Relaxed structures from a DFT study of the aqueous equilibrium [Cu(H2O)6]²⁺ + C7H3NO4²⁻ ⇌ [Cu(C7H3NO4)(H2O)2] + 4 H2O; ligand, in any protonation state: dipicolinate

They can include metastable forms and fragments. Learned potentials proposed many of the starting structures.

A dissolved species (7 C, 1 Cu, 7 H, 1 N and 6 O atoms, doublet), relaxed in B3LYP-D4 in a continuum of water:
22
pbc="F F F"
Cu -0.77 -1.302 -0.12
N -0.104 0.469 0.181
C 0.515 0.714 1.333
C 0.529 -0.496 2.253
O -0.063 -1.536 1.771
O 1.071 -0.434 3.361
C 1.046 1.981 1.574
C 0.898 2.955 0.578
C 0.231 2.659 -0.619
C -0.272 1.369 -0.785
C -1.041 0.811 -1.972
O -1.402 -0.421 -1.839
O -1.278 1.52 -2.954
H 1.556 2.197 2.513
H 1.303 3.956 0.737
H 0.101 3.408 -1.401
O 1.049 -2.281 -1.094
O -1.93 -2.933 -0.19
H 1.391 -3.031 -0.583
H -2.102 -3.269 -1.086
H -1.592 -3.691 0.316
H 0.862 -2.646 -1.974

A dissolved species (7 C, 1 Cu, 9 H, 1 N and 7 O atoms, doublet), relaxed in B3LYP-D4 in a continuum of water:
25
pbc="F F F"
Cu -0.031 0.899 0.936
N -0.05 -0.413 -0.471
C -1.108 -0.452 -1.279
C -2.157 0.592 -0.929
O -1.855 1.335 0.076
O -3.198 0.671 -1.594
C -1.156 -1.388 -2.311
C -0.072 -2.263 -2.459
C 1.023 -2.19 -1.589
C 0.998 -1.227 -0.581
C 2.064 -0.964 0.471
O 1.783 -0.011 1.287
O 3.097 -1.644 0.491
H -2.018 -1.428 -2.978
H -0.081 -3.007 -3.258
H 1.876 -2.862 -1.688
O 1.037 2.573 -0.4
O -0.059 2.283 2.403
O -1.09 -0.547 2.53
H 0.064 1.912 3.292
H 1.943 2.761 -0.11
H -0.457 -0.904 3.173
H -1.775 -0.125 3.072
H 0.593 3.436 -0.389
H 0.629 2.963 2.303

A dissolved species (7 C, 1 Cu, 5 H, 1 N and 5 O atoms, doublet), relaxed in B3LYP-D4 in a continuum of water:
19
pbc="F F F"
Cu 0.291 0.393 1.762
N -0.029 0.016 -0.075
C -1.145 -0.639 -0.388
C -1.98 -0.963 0.84
O -1.467 -0.55 1.955
O -3.046 -1.57 0.735
C -1.41 -0.941 -1.722
C -0.474 -0.537 -2.685
C 0.689 0.151 -2.312
C 0.884 0.416 -0.957
C 2.047 1.133 -0.291
O 1.951 1.215 0.998
O 2.979 1.581 -0.96
H -2.319 -1.477 -1.998
H -0.653 -0.761 -3.738
H 1.425 0.472 -3.05
O 0.584 0.847 3.652
H 1.51 0.951 3.932
H 0.163 0.261 4.304

A dissolved species (7 C, 1 Cu, 11 H, 1 N and 8 O atoms, doublet), relaxed in B3LYP-D4 in a continuum of water:
28
pbc="F F F"
Cu -0.457 -1.075 -0.679
N 0.087 0.725 0.237
C 1.251 1.168 0.742
C 2.554 0.427 0.452
O 2.652 -0.149 -0.679
O 3.435 0.459 1.33
C 1.31 2.344 1.501
C 0.154 3.089 1.711
C -1.042 2.64 1.153
C -1.034 1.453 0.426
C -2.291 0.937 -0.24
O -2.158 -0.164 -0.891
O -3.348 1.572 -0.158
H 2.27 2.667 1.903
H 0.185 4.013 2.293
H -1.975 3.191 1.268
O -1.261 -2.635 -1.776
O 0.686 -0.139 -2.608
O -1.262 -1.914 1.419
O 1.151 -2.255 -0.349
H -2.215 -2.503 -1.909
H 0.933 -0.803 -3.269
H 1.215 -2.991 -0.98
H -2.216 -2.087 1.387
H 1.932 -1.668 -0.525
H -0.867 -2.772 1.638
H 1.49 -0.026 -2.047
H -1.179 -3.503 -1.347

A dissolved species (7 C, 1 Cu, 9 H, 1 N and 7 O atoms, doublet), relaxed in B3LYP-D4 in a continuum of water:
25
pbc="F F F"
Cu -0.026 0.898 0.936
N -0.044 -0.408 -0.476
C -1.101 -0.444 -1.284
C -2.151 0.598 -0.932
O -1.85 1.337 0.076
O -3.191 0.68 -1.599
C -1.15 -1.377 -2.32
C -0.067 -2.253 -2.469
C 1.028 -2.184 -1.598
C 1.003 -1.224 -0.587
C 2.068 -0.966 0.467
O 1.789 -0.014 1.285
O 3.1 -1.65 0.487
H -2.011 -1.415 -2.987
H -0.076 -2.995 -3.27
H 1.88 -2.857 -1.698
O 1.045 2.576 -0.391
O -0.048 2.277 2.408
O -1.096 -0.55 2.516
H -0.046 1.882 3.296
H 1.941 2.776 -0.077
H -0.483 -0.865 3.199
H -1.817 -0.131 3.012
H 0.588 3.431 -0.383
H 0.714 2.879 2.386

A dissolved species (7 C, 1 Cu, 9 H, 1 N and 7 O atoms, doublet), relaxed in B3LYP-D4 in a continuum of water:
25
pbc="F F F"
Cu -0.038 0.904 0.932
N -0.056 -0.414 -0.469
C -1.118 -0.464 -1.27
C -2.174 0.572 -0.918
O -1.872 1.321 0.082
O -3.219 0.641 -1.578
C -1.166 -1.405 -2.298
C -0.077 -2.273 -2.449
C 1.023 -2.189 -1.586
C 0.997 -1.222 -0.582
C 2.068 -0.947 0.462
O 1.787 0.011 1.274
O 3.104 -1.623 0.481
H -2.032 -1.455 -2.959
H -0.086 -3.02 -3.245
H 1.88 -2.855 -1.687
O 1.019 2.572 -0.42
O -0.061 2.294 2.394
O -1.072 -0.542 2.539
H 0.079 1.925 3.282
H 1.946 2.69 -0.163
H -0.429 -0.855 3.194
H -1.76 -0.105 3.065
H 0.636 3.462 -0.364
H 0.622 2.977 2.282

A dissolved species with 12 outer waters (7 C, 1 Cu, 33 H, 1 N and 19 O atoms, doublet), relaxed in B3LYP-D4 in a continuum of water:
61
pbc="F F F"
Cu 0.414 0.016 0.309
N 0.307 -1.177 -1.22
C -0.728 -1.067 -2.053
C -1.677 0.048 -1.669
O -1.327 0.698 -0.628
O -2.695 0.283 -2.345
C -0.836 -1.919 -3.151
C 0.173 -2.867 -3.353
C 1.258 -2.942 -2.473
C 1.287 -2.061 -1.392
C 2.365 -1.965 -0.332
O 2.116 -1.12 0.6
O 3.397 -2.649 -0.415
H -1.684 -1.839 -3.83
H 0.117 -3.547 -4.205
H 2.063 -3.663 -2.615
O 1.604 1.667 -0.98
O 0.689 1.323 1.776
O -0.962 -1.268 1.67
H 0.185 1.198 2.622
H 2.542 1.64 -0.666
H -0.458 -1.454 2.501
H -1.703 -0.683 1.941
H 1.225 2.505 -0.656
H 0.465 2.232 1.448
O -4.344 2.437 -1.622
H -5.228 2.068 -1.482
H -3.785 1.664 -1.872
O 0.456 -1.516 4.017
H 1.397 -1.365 3.763
H 0.116 -0.626 4.249
O -2.626 2.634 0.616
H -2.154 1.914 0.118
H -3.376 2.822 0.013
O -2.886 0.627 2.507
H -2.946 1.389 1.881
H -3.792 0.435 2.792
O -0.714 1.017 4.071
H -1.609 0.937 3.657
H -0.752 1.777 4.67
O 5.313 -0.91 0.689
H 5.153 -0.928 1.646
H 4.705 -1.601 0.338
O -3.837 -0.543 -4.745
H -4.783 -0.572 -4.54
H -3.408 -0.303 -3.895
O 4.22 1.505 -0.188
H 4.58 0.642 0.135
H 4.44 2.141 0.509
O -1.595 -3.472 0.15
H -2.043 -4.101 0.734
H -1.391 -2.697 0.726
O 3.076 -1.078 3.136
H 2.828 -1.082 2.18
H 3.292 -0.154 3.331
O 1.244 1.004 -3.625
H 1.385 1.274 -2.686
H 1.742 1.652 -4.143
O -0.003 3.619 0.532
H -0.981 3.51 0.539
H 0.171 4.491 0.916

A dissolved species with 12 outer waters (7 C, 1 Cu, 31 H, 1 N and 18 O atoms, doublet), relaxed in B3LYP-D4 in a continuum of water:
58
pbc="F F F"
Cu -0.614 0.701 0.286
N 0.113 2.47 0.536
C 0.743 2.729 1.68
C 0.714 1.555 2.639
O -0.013 0.571 2.243
O 1.365 1.579 3.693
C 1.34 3.973 1.879
C 1.243 4.92 0.851
C 0.576 4.611 -0.341
C 0.014 3.342 -0.465
C -0.721 2.773 -1.662
O -1.17 1.578 -1.486
O -0.841 3.435 -2.7
H 1.861 4.193 2.811
H 1.695 5.906 0.979
H 0.496 5.332 -1.155
O 1.3 -0.199 -0.49
O -1.704 -0.922 0.3
H 1.695 -0.788 0.194
H -2.072 -1.224 -0.578
H -1.167 -1.695 0.638
H 1.171 -0.762 -1.3
O 2.03 -1.145 4.094
H 1.118 -1.515 4.106
H 1.874 -0.174 4.054
O 0.898 -1.679 -2.725
H 0.448 -2.487 -2.396
H 0.184 -1.159 -3.159
O -0.635 -3.752 -1.589
H -0.772 -4.625 -1.988
H -1.451 -3.228 -1.784
O -1.245 -0.129 -3.584
H -1.219 0.496 -2.818
H -1.396 0.477 -4.341
O -2.596 -1.912 -2.017
H -3.57 -2.015 -2.138
H -2.272 -1.316 -2.732
O -1.549 2.197 -5.113
H -2.46 2.442 -5.335
H -1.362 2.659 -4.263
O -0.673 -1.725 3.642
H -0.699 -2.372 2.915
H -0.532 -0.869 3.176
O 2.28 -1.886 1.446
H 3.11 -2.361 1.291
H 2.294 -1.607 2.396
O -0.228 -3.031 1.048
H 0.702 -2.715 1.128
H -0.297 -3.453 0.161
O 3.55 -1.879 6.284
H 2.98 -1.61 5.525
H 2.976 -1.804 7.061
O 2.977 1.92 -1.007
H 2.395 1.142 -0.832
H 3.778 1.545 -1.399
O -5.313 -2.256 -2.251
H -5.558 -2.826 -2.997
H -5.794 -1.428 -2.412
